Relaxed point defects in LiCu3P4Y8O8 (Aem2)

Each is one defect in a periodic cell, named by the atoms that it adds and removes. Nearby atoms may have rearranged, and its site needn't be the most stable one. Unless it was free, the lattice is the bulk crystal's, which may come from another functional.

One P vacancy (Cu18Li6O48P23Y48, charge -3), relaxed in r2SCAN:
143
Lattice="0 0 13.4279 0 -11.6309 6.714 14.0966 0 0" pbc="T T T"
O 4.33 -0.004 1.133
Y 2.068 -0.045 1.175
P 7.044 -1.941 2.236
P 0.025 -1.825 2.369
O 2.68 -3.891 3.33
Y 4.946 -3.909 3.347
O 11.403 -3.914 3.324
Cu 14.081 -3.875 3.314
Y 9.143 -3.905 3.351
O 2.682 -0.006 3.39
Y 9.152 0 3.37
Y 12.011 -5.84 4.413
Y 2.133 -1.981 4.414
O 9.694 -1.963 4.431
Y 11.947 -1.978 4.411
Y 2.073 -5.792 4.495
O 4.356 -5.792 4.487
Cu 7.013 -5.842 4.46
O 9.761 -5.845 4.456
O 4.371 -1.966 4.456
Cu 7.097 -1.945 4.486
P 7.053 -7.758 5.594
P 0.008 -7.74 5.586
P 7.045 -3.891 5.586
P 14.09 -3.763 5.576
Li 0.201 -1.609 6.513
O 2.515 -1.866 6.645
O 11.49 -1.828 6.562
Y 9.169 -9.69 6.712
O 2.646 -5.766 6.709
Y 4.923 -5.787 6.687
Y 9.224 -5.84 6.671
O 11.578 -5.842 6.67
Li 13.695 -5.74 6.685
Y 4.907 -1.959 6.678
Li 0.387 -9.69 6.76
O 2.508 -9.68 6.809
Y 4.861 -9.681 6.774
O 11.455 -9.685 6.76
Y 9.215 -1.911 6.825
O 9.762 -3.979 7.723
Cu 7.044 -11.629 7.836
O 9.766 -11.625 7.85
Y 12.012 -7.77 7.828
Y 2.088 -7.66 7.817
O 4.337 -7.714 7.813
Cu 7.043 -7.743 7.825
O 9.757 -7.736 7.815
Cu 7.076 -3.874 7.819
Y 2.041 -3.833 7.795
O 4.312 -3.829 7.799
O 4.395 -0.156 7.82
Y 12.029 -11.589 7.886
Y 11.974 -3.684 7.871
Y 11.886 -0.101 8.003
P 0.039 -5.796 8.941
P 7.03 -5.798 8.94
P 14.073 -1.872 8.885
P 7.047 -9.682 8.95
P 7.093 -1.941 8.957
P 14.068 -9.799 9.089
Cu 0.01 -7.746 10.026
O 2.685 -7.712 10.035
O 11.414 -7.738 10.037
O 2.655 -3.854 10.035
Y 9.237 -3.766 10.007
Cu 14.074 -3.829 10.033
Y 4.944 -11.627 10.084
O 11.415 -11.624 10.102
Y 4.946 -7.725 10.064
Y 9.148 -7.719 10.06
O 11.467 -3.985 10.111
Y 4.919 -3.84 10.058
Y 9.179 -0.096 10.068
Cu 0.001 -0.001 10.12
O 2.678 -0.117 10.193
Cu 14.093 -11.628 10.625
O 4.397 -9.664 11.146
Y 2.143 -9.648 11.123
Y 11.963 -9.645 11.127
Y 2.082 -5.786 11.125
Y 11.972 -1.937 11.079
Cu 6.998 -9.683 11.2
O 9.722 -9.666 11.163
O 4.332 -5.787 11.166
Cu 7.08 -5.787 11.174
O 9.735 -5.834 11.2
Y 12.017 -5.839 11.211
O 4.361 -1.981 11.241
Cu 7.028 -1.932 11.198
Y 2.074 -1.968 11.256
O 9.757 -1.957 11.367
P 7.041 -11.627 12.315
P -0.001 -7.867 12.284
P 7.056 -7.734 12.3
P 7.036 -3.868 12.31
P 14.083 -3.896 12.293
P 14.095 -0.003 12.338
Li 13.899 -10.035 13.222
O 2.601 -9.808 13.275
O 11.576 -9.765 13.362
Y 9.192 -9.669 13.389
Li 0.419 -5.896 13.403
O 11.443 -5.862 13.426
O 2.513 -5.788 13.386
Y 4.863 -5.786 13.381
Y 9.168 -5.842 13.403
Y 4.925 -1.943 13.429
Y 4.878 -9.721 13.538
O 11.583 -1.955 13.523
O 2.639 -1.946 13.476
Y 9.232 -1.946 13.487
Li 13.72 -1.949 13.473
O 4.335 -7.651 14.435
O 9.691 -11.476 14.531
Cu 7.015 -7.755 14.532
O 9.783 -7.802 14.518
Y 12.051 -7.797 14.508
Y 12.001 -3.972 14.533
Y 2.082 -3.859 14.547
O 4.334 -3.895 14.535
Cu 7.052 -3.886 14.54
O 9.752 -3.913 14.528
Cu 7.053 -11.629 14.555
Y 2.126 -7.955 14.591
Y 2.201 -11.533 14.716
P 0.02 -9.757 15.607
P 6.999 -9.683 15.671
P 7.06 -5.826 15.654
P 14.058 -5.828 15.657
Y 4.865 -7.863 16.724
Cu 0.014 -7.794 16.747
Y 4.91 -11.532 16.778
Y 9.177 -7.788 16.77
O 11.442 -7.774 16.752
O 2.634 -7.643 16.827
O 11.411 -11.513 16.909
Y 2.122 -9.689 17.79
Cu 7.064 -9.698 17.912
Y 12.024 -9.664 17.968
O 9.737 -9.642 17.954
O 4.335 -9.672 18.082
P 7.05 -11.628 19.032

One P vacancy (Cu18Li6O48P23Y48, charge -1), loosely relaxed in r2SCAN:
143
Lattice="0 0 13.4279 0 -11.6309 6.714 14.0966 0 0" pbc="T T T"
Cu 7.041 -0.001 1.122
Y 2.067 -0.037 1.177
P 7.034 -1.941 2.239
P 0.035 -1.825 2.372
O 2.688 -3.898 3.333
O 11.402 -3.924 3.318
Cu 14.093 -3.879 3.31
Y 4.951 -3.906 3.351
Y 9.14 -3.899 3.352
O 2.689 -0.002 3.402
Y 9.146 -0.004 3.368
Cu 0.01 -0.005 3.924
Y 12.006 -5.837 4.418
Y 2.133 -1.986 4.434
O 9.692 -1.964 4.45
Y 11.942 -1.986 4.388
Y 2.065 -5.822 4.476
O 4.341 -5.836 4.467
Cu 7.056 -5.832 4.468
O 9.751 -5.849 4.455
O 4.374 -1.967 4.474
Cu 7.09 -1.943 4.49
P 7.031 -7.759 5.591
P 0.024 -7.741 5.584
P 7.036 -3.887 5.592
P 0.018 -3.775 5.57
Li 0.022 -1.615 6.483
O 11.525 -1.826 6.554
Y 4.883 -9.689 6.732
Y 9.176 -9.693 6.719
O 2.654 -5.774 6.695
Y 4.928 -5.785 6.696
Y 9.224 -5.84 6.672
O 11.582 -5.829 6.674
Li 13.715 -5.744 6.684
Y 4.926 -1.924 6.704
O 2.571 -1.844 6.67
Li 0.278 -9.689 6.796
O 2.527 -9.675 6.765
O 11.472 -9.681 6.771
Y 9.228 -1.921 6.827
O 9.765 -3.978 7.719
O 4.326 -11.622 7.844
Y 12.008 -7.754 7.835
Y 2.09 -7.662 7.823
O 4.338 -7.735 7.801
Cu 7.04 -7.743 7.821
O 9.755 -7.738 7.81
Cu 7.068 -3.871 7.823
Y 2.048 -3.836 7.791
O 4.319 -3.822 7.798
O 9.765 -11.623 7.851
Y 12.029 -11.598 7.891
Y 11.976 -3.688 7.873
O 4.377 -0.011 7.87
Y 11.877 -0.101 8.007
P 7.039 -9.682 8.941
P 0.044 -5.799 8.943
P 7.027 -5.799 8.939
P 14.094 -1.869 8.882
P 7.07 -1.938 8.959
P 14.084 -9.809 9.113
Cu 0.012 -7.748 10.028
O 2.689 -7.734 10.048
O 11.413 -7.742 10.04
O 2.66 -3.849 10.045
Y 9.238 -3.766 10
Cu 14.087 -3.827 10.024
Y 4.949 -11.629 10.082
O 11.409 -11.625 10.099
Y 4.95 -7.726 10.056
Y 9.146 -7.712 10.052
O 11.469 -3.983 10.111
Y 4.919 -3.851 10.061
Y 9.185 -0.098 10.066
Y 4.962 -0.001 10.115
Y 11.957 -9.651 11.13
Y 2.081 -5.788 11.129
Y 11.967 -1.939 11.074
Y 2.13 -9.652 11.161
O 4.381 -9.663 11.18
Cu 7.049 -9.681 11.184
O 9.71 -9.664 11.158
O 4.329 -5.792 11.193
Cu 7.077 -5.79 11.174
O 9.731 -5.823 11.196
Y 12.017 -5.841 11.203
Y 2.062 -1.934 11.232
O 4.342 -1.941 11.217
Cu 7.071 -1.946 11.207
O 9.746 -1.956 11.364
P 7.032 -11.623 12.313
P 0.009 -7.869 12.287
P 7.032 -7.734 12.301
P 0.009 -3.878 12.282
P 7.023 -3.875 12.314
P 7.036 -0.002 12.32
Li 13.894 -10.033 13.227
O 2.634 -9.773 13.399
O 11.561 -9.766 13.369
Y 4.939 -9.708 13.421
Y 9.195 -9.663 13.39
Li 0.307 -5.867 13.385
O 11.457 -5.857 13.425
O 2.528 -5.841 13.414
Y 4.884 -5.819 13.408
Y 9.172 -5.831 13.401
Y 4.925 -1.945 13.43
O 11.587 -1.952 13.507
O 2.642 -1.944 13.464
Y 9.231 -1.946 13.493
Li 13.744 -1.942 13.472
O 9.685 -11.483 14.525
Y 2.074 -7.839 14.53
O 4.317 -7.772 14.507
Cu 7.034 -7.756 14.536
O 9.776 -7.786 14.517
Y 12.044 -7.799 14.505
Y 12.002 -3.958 14.532
Y 2.084 -3.862 14.542
O 4.33 -3.908 14.525
Cu 7.044 -3.885 14.543
O 9.752 -3.913 14.529
Y 2.152 -11.628 14.649
Cu 7.072 -11.623 14.553
P 0.028 -9.757 15.597
P 7.015 -9.682 15.672
P 7.042 -5.825 15.657
P 14.078 -5.835 15.661
Cu -0.001 -7.806 16.746
O 2.701 -11.629 16.825
Cu 14.085 -11.623 16.826
O 2.659 -7.774 16.767
Y 4.918 -7.769 16.784
Y 9.182 -7.792 16.771
O 11.446 -7.773 16.752
O 11.417 -11.51 16.909
Y 2.072 -9.697 17.911
Cu 7.076 -9.703 17.91
O 4.326 -9.684 17.956
O 9.732 -9.65 17.958
Y 12.017 -9.66 17.973
P 0.016 -11.628 19.043

One P vacancy (Cu18Li6O48P23Y48, charge -2, atomic moments summing to 0.6 μB), relaxed in r2SCAN:
143
Lattice="0 0 13.4279 0 -11.6309 6.714 14.0966 0 0" pbc="T T T"
O 4.332 -0.003 1.133
O 9.768 -0.007 1.13
Y 2.068 -0.044 1.175
P 7.052 -1.941 2.232
P 0.018 -1.823 2.377
O 2.68 -3.889 3.331
Y 4.946 -3.911 3.344
O 11.4 -3.904 3.327
Cu 14.08 -3.876 3.314
Y 9.143 -3.903 3.352
O 2.683 -0.006 3.388
O 11.41 0.001 3.393
Y 12.011 -5.838 4.411
Y 2.136 -1.978 4.413
Y 11.953 -1.979 4.428
Y 2.073 -5.793 4.49
O 4.358 -5.793 4.485
Cu 7.017 -5.839 4.461
O 9.764 -5.845 4.466
O 4.377 -1.966 4.454
O 9.699 -1.961 4.45
Cu 7.076 -1.945 4.479
P 7.061 -7.753 5.596
P 14.092 -7.747 5.582
P 7.052 -3.889 5.587
P 14.087 -3.764 5.576
Li 0.212 -1.613 6.516
O 2.519 -1.869 6.646
O 11.472 -1.843 6.608
Y 9.167 -9.688 6.717
O 2.644 -5.768 6.706
Y 4.922 -5.791 6.686
Y 9.219 -5.822 6.679
O 11.58 -5.815 6.685
Li 13.715 -5.753 6.678
Y 4.905 -1.96 6.678
Li 0.388 -9.693 6.759
O 2.506 -9.679 6.807
Y 4.861 -9.68 6.775
O 11.449 -9.684 6.753
Y 9.187 -1.918 6.769
Cu 7.047 -11.628 7.836
Y 12.013 -7.772 7.831
Y 2.088 -7.66 7.818
O 4.339 -7.714 7.814
Cu 7.047 -7.742 7.827
O 9.761 -7.725 7.809
Cu 7.069 -3.872 7.821
O 9.767 -3.934 7.753
Y 2.046 -3.837 7.795
O 4.316 -3.833 7.798
Y 11.994 -3.735 7.845
O 4.399 -0.153 7.817
Cu 7.04 -0.001 7.841
Y 12.029 -11.586 7.887
Y 11.909 -0.059 7.975
P 0.03 -5.793 8.942
P 7.041 -5.798 8.941
P 14.063 -1.873 8.881
P 7.053 -9.681 8.951
P 7.093 -1.941 8.958
P 14.064 -9.799 9.089
Cu 0.005 -7.744 10.024
O 2.684 -7.712 10.035
O 11.411 -7.733 10.044
O 2.653 -3.851 10.036
Y 9.21 -3.812 10.042
Cu 14.083 -3.823 10.032
Y 4.944 -11.624 10.081
Y 9.15 -11.627 10.081
Y 4.946 -7.727 10.064
Y 9.147 -7.723 10.06
O 11.452 -3.935 10.091
Y 4.916 -3.84 10.057
Cu 0.009 -0.005 10.118
Y 9.156 -0.043 10.091
O 2.674 -0.119 10.191
Cu 14.089 -11.627 10.631
O 4.399 -9.664 11.149
Y 2.144 -9.648 11.119
Y 11.963 -9.646 11.13
Y 2.084 -5.788 11.124
Y 11.996 -1.936 11.135
Cu 7.003 -9.684 11.202
O 9.722 -9.664 11.179
O 4.337 -5.785 11.166
Cu 7.063 -5.793 11.178
O 9.74 -5.815 11.187
Y 12.023 -5.823 11.202
O 4.365 -1.979 11.243
Cu 7.022 -1.929 11.197
Y 2.078 -1.967 11.26
O 9.764 -1.949 11.316
P 7.051 -11.628 12.315
P 14.084 -7.863 12.283
P 7.061 -7.736 12.303
P 7.047 -3.868 12.307
P 14.08 -3.894 12.292
P 14.086 -0.005 12.336
Li 13.944 -10.03 13.211
O 2.593 -9.805 13.274
O 11.565 -9.781 13.371
Y 9.182 -9.685 13.404
Li 0.42 -5.895 13.403
O 11.438 -5.863 13.417
O 2.511 -5.791 13.385
Y 4.864 -5.788 13.383
Y 9.166 -5.841 13.403
Y 4.924 -1.941 13.433
Y 4.874 -9.716 13.536
O 11.584 -1.955 13.499
O 2.637 -1.948 13.481
Y 9.223 -1.947 13.466
Li 13.739 -1.949 13.489
O 4.336 -7.651 14.436
O 9.701 -11.532 14.548
Cu 7.017 -7.755 14.534
O 9.783 -7.807 14.512
Y 12.05 -7.794 14.51
Y 12.001 -3.975 14.533
O 4.337 -3.895 14.534
Cu 7.054 -3.886 14.538
O 9.754 -3.904 14.524
Y 2.127 -7.949 14.592
Y 2.083 -3.863 14.551
Y 2.206 -11.533 14.713
P 0.014 -9.759 15.606
P 7.009 -9.684 15.672
P 7.068 -5.826 15.655
P 14.05 -5.828 15.656
Y 4.864 -7.859 16.724
Cu 0.008 -7.796 16.744
Y 4.905 -11.532 16.777
Y 9.176 -7.787 16.77
O 11.437 -7.78 16.757
O 2.632 -7.645 16.828
O 11.401 -11.559 16.877
Y 2.124 -9.689 17.791
Cu 7.044 -9.691 17.917
O 9.739 -9.666 17.944
Y 12.028 -9.681 17.958
O 4.34 -9.673 18.081
P 7.057 -11.625 19.033

One Li vacancy (Cu18Li5O48P24Y48, charge -1), loosely relaxed in r2SCAN:
143
Lattice="0 0 13.4279 0 -11.6309 6.714 14.0966 0 0" pbc="T T T"
Cu 7.054 -0.002 1.12
O 9.763 -0.013 1.109
P 0.027 -1.94 2.245
P 7.045 -1.937 2.239
Cu 0.003 -3.876 3.35
O 2.669 -3.878 3.351
Y 4.919 -3.89 3.363
Y 9.172 -3.871 3.36
O 11.423 -3.876 3.351
Y 9.178 -0.006 3.355
Y 12.024 -5.82 4.441
Y 2.077 -1.93 4.43
Y 2.05 -5.827 4.501
O 4.347 -5.817 4.484
Cu 7.06 -5.814 4.478
O 9.753 -5.815 4.496
O 4.338 -1.937 4.492
Cu 7.028 -1.937 4.478
O 9.748 -1.937 4.478
Y 12.037 -1.935 4.486
P 0.009 -7.805 5.615
P 7.054 -7.749 5.595
P 7.046 -3.874 5.597
P 14.094 -3.878 5.586
P 14.093 -0.004 5.584
O 2.676 -9.693 6.723
Y 4.919 -9.693 6.715
Y 9.161 -9.694 6.703
O 11.408 -9.694 6.717
O 2.649 -5.828 6.711
Y 4.914 -5.828 6.713
Y 9.22 -5.822 6.717
O 11.566 -5.817 6.712
Li 13.765 -5.829 6.697
Li 0.352 -1.939 6.707
O 2.535 -1.939 6.72
Y 4.876 -1.937 6.716
Y 9.167 -1.938 6.704
O 11.433 -1.939 6.711
Y 2.035 -11.596 7.794
O 4.346 -11.628 7.832
Y 12.047 -11.564 7.82
Y 2.033 -7.791 7.794
O 4.346 -7.757 7.828
Y 12.047 -7.825 7.82
Cu 7.056 -7.75 7.833
O 9.764 -7.742 7.82
Y 2.074 -3.939 7.837
O 4.333 -3.869 7.82
Cu 7.043 -3.876 7.831
O 9.76 -3.891 7.817
Y 12.023 -3.836 7.837
O 4.334 -0.01 7.827
Cu 7.045 0.001 7.832
Y 12.02 -0.047 7.846
P 14.078 -9.695 8.906
P 7.062 -9.689 8.954
P 0.027 -5.819 8.958
P 7.046 -5.81 8.953
P 7.051 -1.935 8.952
P 14.059 -1.94 8.955
Cu 0.007 -11.614 10.056
O 2.661 -11.618 10.065
Y 4.911 -11.621 10.065
O 11.429 -11.628 10.064
O 2.664 -7.766 10.063
Y 4.912 -7.76 10.062
O 11.431 -7.758 10.064
Cu 14.094 -7.769 10.056
Y 9.18 -7.746 10.068
Cu 0.003 -3.877 10.063
O 2.668 -3.88 10.065
Y 4.918 -3.866 10.078
Y 9.173 -3.884 10.072
O 11.424 -3.882 10.066
Cu 0.004 -0.006 10.088
O 2.658 -0.004 10.079
O 11.426 -0.002 10.069
Y 2.075 -5.828 11.146
Y 2.053 -9.691 11.201
O 4.349 -9.69 11.192
Cu 7.061 -9.691 11.192
O 9.756 -9.691 11.205
Y 12.029 -9.694 11.152
O 4.337 -5.817 11.209
Cu 7.028 -5.814 11.192
O 9.749 -5.816 11.194
Y 12.038 -5.822 11.202
Y 2.049 -1.93 11.214
O 4.347 -1.936 11.196
Cu 7.06 -1.938 11.192
O 9.755 -1.939 11.209
Y 12.025 -1.935 11.154
P 7.046 -11.627 12.31
P 14.094 -7.754 12.299
P 7.046 -7.749 12.31
P 7.046 -3.873 12.312
P 14.094 -3.882 12.299
O 2.656 -9.694 13.434
Y 4.923 -9.692 13.415
Y 9.215 -9.692 13.423
O 11.559 -9.693 13.435
Li 13.759 -9.694 13.425
Li 0.352 -5.817 13.422
O 2.534 -5.815 13.436
Y 4.876 -5.814 13.432
Y 9.166 -5.815 13.42
O 11.433 -5.816 13.427
O 2.649 -1.926 13.424
Y 4.914 -1.923 13.426
Y 9.221 -1.93 13.43
O 11.567 -1.939 13.425
Li 13.763 -1.928 13.411
O 9.758 -11.618 14.535
Cu 7.043 -7.751 14.545
O 9.758 -7.767 14.533
O 4.333 -7.745 14.538
O 4.334 -3.882 14.534
Cu 7.044 -3.875 14.545
O 9.759 -3.862 14.531
Y 2.074 -11.582 14.57
Y 2.074 -7.806 14.569
Y 12.019 -7.711 14.559
Y 12.021 -3.919 14.551
Y 2.075 -3.815 14.551
P 0.025 -9.696 15.678
P 7.044 -9.688 15.662
P 7.052 -5.811 15.665
P 14.059 -5.819 15.671
Y 4.906 -11.626 16.798
Y 9.178 -11.618 16.793
O 2.659 -7.751 16.792
Y 4.907 -7.754 16.795
Y 9.177 -7.764 16.79
O 11.426 -7.753 16.782
Cu 0.003 -7.749 16.801
O 4.347 -9.689 17.911
Cu 7.036 -9.691 17.901
O 9.751 -9.69 17.906
Y 2.029 -9.694 17.969
Y 12.068 -9.694 17.955
P 0.01 -11.584 19.043
P 7.055 -11.629 19.024

One Y vacancy (Cu18Li6O48P24Y47, charge -3), loosely relaxed in r2SCAN:
143
Lattice="0 0 13.4279 0 -11.6309 6.714 14.0966 0 0" pbc="T T T"
Y 2.073 -0.011 1.18
P 0.069 -1.921 2.271
P 7.066 -1.929 2.253
O 11.422 -0.282 3.221
Cu 0.024 -3.864 3.368
O 2.682 -3.876 3.371
Y 4.925 -3.872 3.384
Y 9.185 -3.867 3.383
O 11.433 -3.894 3.368
O 2.701 -0.007 3.368
Y 12.034 -5.829 4.447
Y 2.073 -5.817 4.499
O 4.359 -5.816 4.493
Cu 7.067 -5.817 4.487
O 9.761 -5.827 4.502
O 9.727 -1.976 4.549
Y 2.066 -1.896 4.466
O 4.349 -1.94 4.51
Cu 7.068 -1.939 4.493
Y 12.039 -1.949 4.511
P 0.012 -7.755 5.583
P 7.046 -7.751 5.601
P 0.015 -3.897 5.604
P 7.046 -3.88 5.612
P 7.027 0 5.608
Li 0.288 -9.693 6.711
O 2.571 -9.691 6.705
Y 4.888 -9.693 6.73
Y 9.183 -9.692 6.688
O 11.455 -9.691 6.694
O 2.664 -5.826 6.725
Y 4.927 -5.829 6.724
Y 9.224 -5.823 6.725
O 11.556 -5.815 6.721
Li 13.836 -5.828 6.733
O 2.569 -1.962 6.743
Li 0.297 -1.949 6.722
Y 4.887 -1.935 6.724
Y 9.195 -1.941 6.742
O 11.466 -1.946 6.748
O 4.342 -11.62 7.833
Cu 7.072 -11.63 7.841
O 9.738 -11.612 7.78
O 4.342 -7.766 7.83
Cu 7.074 -7.752 7.84
O 9.74 -7.772 7.781
O 4.356 -3.885 7.844
Cu 7.049 -3.882 7.847
O 9.769 -3.899 7.842
O 4.347 -0.02 7.835
Cu 7.065 -0.001 7.842
O 9.756 -0.018 7.832
Y 12.022 -11.592 7.855
Y 12.022 -7.796 7.859
Y 2.072 -7.743 7.894
Y 2.093 -3.929 7.857
Y 12.032 -3.842 7.858
P 0.023 -9.696 8.961
P 7.016 -9.688 8.951
P 0.07 -5.84 8.987
P 7.066 -5.818 8.967
P 14.089 -1.954 8.98
P 7.059 -1.939 8.964
O 11.423 -7.479 9.938
Y 4.938 -11.595 10.103
Y 9.267 -11.629 10.086
Cu 13.931 -11.585 10.133
O 2.702 -7.751 10.08
Y 4.938 -7.786 10.101
Y 9.268 -7.755 10.089
Cu 13.926 -7.802 10.133
Cu 0.024 -3.891 10.083
O 2.682 -3.878 10.086
Y 4.926 -3.884 10.096
Y 9.183 -3.884 10.095
O 11.432 -3.86 10.083
O 2.681 -0.006 10.08
Y 4.925 -0.005 10.072
Y 1.992 -9.693 11.243
O 4.326 -9.691 11.21
Cu 7.196 -9.691 11.192
O 9.603 -9.693 11.171
Y 2.066 -5.863 11.176
O 4.349 -5.814 11.225
Cu 7.066 -5.814 11.207
Y 12.04 -5.807 11.222
Y 2.074 -1.939 11.215
O 4.359 -1.939 11.205
Cu 7.067 -1.936 11.201
O 9.761 -1.927 11.216
Y 12.034 -1.925 11.166
O 9.728 -5.775 11.26
Li 12.512 -9.694 11.889
P 7.027 -7.747 12.322
P 0.012 -3.865 12.318
P 7.046 -3.868 12.326
P 0.013 -0.003 12.298
P 0.047 -11.611 12.357
P 0.05 -7.779 12.357
Y 4.949 -9.693 13.407
Y 9.262 -9.69 13.397
Li 0.305 -5.811 13.434
Y 4.885 -5.817 13.44
O 2.662 -1.929 13.44
Y 4.926 -1.922 13.435
Y 9.224 -1.931 13.44
O 11.553 -1.943 13.437
Li 13.848 -1.928 13.445
O 2.709 -9.694 13.45
O 11.456 -9.692 13.546
O 2.568 -5.793 13.455
Y 9.196 -5.814 13.453
O 11.466 -5.811 13.458
Y 2.06 -11.564 14.526
Y 12.079 -11.587 14.506
Y 2.058 -7.824 14.526
Y 12.08 -7.798 14.509
O 4.345 -7.736 14.546
O 9.757 -7.735 14.547
Cu 7.063 -7.751 14.555
O 4.358 -3.867 14.558
Cu 7.049 -3.87 14.561
O 9.768 -3.858 14.556
Y 12.033 -3.918 14.572
Y 2.093 -3.83 14.571
P 0.052 -9.695 15.64
P 7.052 -9.688 15.67
P 7.06 -5.808 15.677
P 14.092 -5.806 15.692
Cu 0.022 -11.62 16.772
Y 9.199 -11.622 16.773
O 11.447 -11.625 16.781
Cu 0.022 -7.763 16.772
O 2.681 -7.751 16.794
Y 9.2 -7.762 16.773
O 11.448 -7.763 16.784
Y 4.925 -7.747 16.785
Y 2.083 -9.695 17.872
O 4.358 -9.691 17.913
Cu 7.035 -9.691 17.908
O 9.755 -9.693 17.893
Y 12.054 -9.695 17.905
P 7.046 -11.626 19.029

One Cu vacancy (Cu17Li6O48P24Y48, charge -1), loosely relaxed in r2SCAN:
143
Lattice="0 0 13.4279 0 -11.6309 6.714 14.0966 0 0" pbc="T T T"
O 9.776 -0.012 1.117
Y 2.026 -0.037 1.178
P 7.041 -1.933 2.239
P 0.024 -1.918 2.263
Cu 0.006 -3.885 3.339
O 11.431 -3.876 3.349
O 2.656 -3.875 3.351
Y 4.906 -3.869 3.363
Y 9.184 -3.859 3.363
Y 9.183 -0.009 3.362
O 11.432 -0.005 3.351
Y 12.019 -5.811 4.438
Y 2.019 -1.891 4.423
Y 2.059 -5.81 4.493
O 4.348 -5.807 4.48
Cu 7.065 -5.811 4.478
O 9.755 -5.813 4.497
O 4.322 -1.93 4.492
Cu 7.031 -1.935 4.477
O 9.764 -1.932 4.476
Y 12.095 -1.894 4.463
P 14.095 -7.751 5.582
P 7.049 -7.749 5.598
P 0.001 -3.88 5.584
P 7.048 -3.869 5.596
P 0.001 -0.001 5.565
Li 0.329 -9.685 6.718
O 2.526 -9.686 6.723
Y 4.868 -9.697 6.724
Y 9.184 -9.701 6.715
O 11.451 -9.699 6.721
O 2.662 -5.811 6.712
Y 4.927 -5.816 6.708
Y 9.218 -5.821 6.719
O 11.56 -5.814 6.72
Li 13.753 -5.813 6.706
Li 0.306 -1.925 6.712
O 2.529 -1.933 6.722
Y 4.867 -1.931 6.705
Y 9.184 -1.935 6.694
O 11.451 -1.938 6.711
O 4.32 -11.615 7.831
Cu 7.048 -11.629 7.835
O 4.338 -7.767 7.822
Cu 7.051 -7.754 7.833
Y 12.038 -7.81 7.842
Y 2.065 -7.711 7.843
O 9.763 -7.749 7.823
Y 2.074 -3.915 7.834
O 4.338 -3.861 7.817
Cu 7.049 -3.873 7.83
O 9.759 -3.887 7.818
Y 12.02 -3.83 7.837
O 4.336 -0.008 7.816
Y 12.037 -0.049 7.832
Y 12.072 -11.594 7.889
P 7.056 -9.689 8.953
P 14.071 -9.715 8.974
P 0.036 -5.805 8.953
P 7.044 -5.812 8.951
P 7.055 -1.933 8.951
P 14.061 -1.944 8.969
O 2.663 -11.627 10.067
Y 4.912 -11.622 10.077
O 2.665 -7.753 10.061
Y 4.911 -7.77 10.077
Y 9.191 -7.758 10.077
O 11.442 -7.757 10.064
Cu 14.089 -7.745 10.053
Cu 0.001 -3.877 10.068
O 2.674 -3.873 10.067
Y 4.922 -3.866 10.073
Y 9.174 -3.884 10.075
O 11.422 -3.881 10.068
O 2.67 -0.002 10.069
Y 4.919 -0.006 10.07
O 11.426 0 10.069
Y 12.08 -9.743 11.134
Y 2.001 -9.735 11.18
O 4.333 -9.698 11.188
Cu 7.066 -9.693 11.191
O 9.777 -9.701 11.204
Y 2.078 -5.823 11.154
O 4.342 -5.815 11.21
Cu 7.032 -5.816 11.192
O 9.749 -5.82 11.194
Y 12.038 -5.824 11.207
Y 2.059 -1.935 11.213
O 4.347 -1.935 11.2
Cu 7.064 -1.935 11.194
O 9.755 -1.936 11.213
Y 12.021 -1.938 11.165
P 7.049 -11.627 12.311
P 0 -7.753 12.298
P 7.05 -7.753 12.31
P 0 -3.882 12.296
P 7.047 -3.872 12.313
P 0 -0.001 12.298
O 2.649 -9.695 13.426
Y 4.913 -9.693 13.407
Y 9.232 -9.696 13.418
O 11.575 -9.697 13.437
Li 13.764 -9.708 13.425
Li 0.346 -5.818 13.42
O 2.536 -5.814 13.435
Y 4.877 -5.808 13.433
Y 9.17 -5.812 13.422
O 11.435 -5.817 13.426
O 2.645 -1.932 13.436
Y 4.912 -1.926 13.43
Y 9.227 -1.931 13.438
O 11.566 -1.943 13.439
Li 13.779 -1.947 13.433
Y 2.059 -11.585 14.544
Cu 7.05 -11.628 14.544
O 9.762 -11.62 14.528
Y 2.077 -7.805 14.547
Cu 7.046 -7.753 14.544
O 9.759 -7.768 14.531
O 4.337 -7.742 14.532
Y 12.022 -7.713 14.55
O 4.334 -3.879 14.537
Cu 7.047 -3.872 14.547
O 9.759 -3.861 14.536
Y 12.031 -3.919 14.558
Y 2.06 -3.822 14.557
P 0.035 -9.691 15.679
P 7.042 -9.688 15.666
P 7.053 -5.809 15.665
P 14.061 -5.829 15.668
Cu 0 -11.63 16.78
Y 9.177 -11.622 16.783
Cu 0 -7.754 16.782
O 2.675 -7.751 16.78
Y 9.174 -7.761 16.788
O 11.422 -7.759 16.782
Y 4.923 -7.742 16.789
Y 2.076 -9.694 17.877
O 4.341 -9.692 17.926
Cu 7.032 -9.691 17.908
O 9.749 -9.693 17.913
Y 12.037 -9.698 17.928
P 7.048 -11.626 19.029
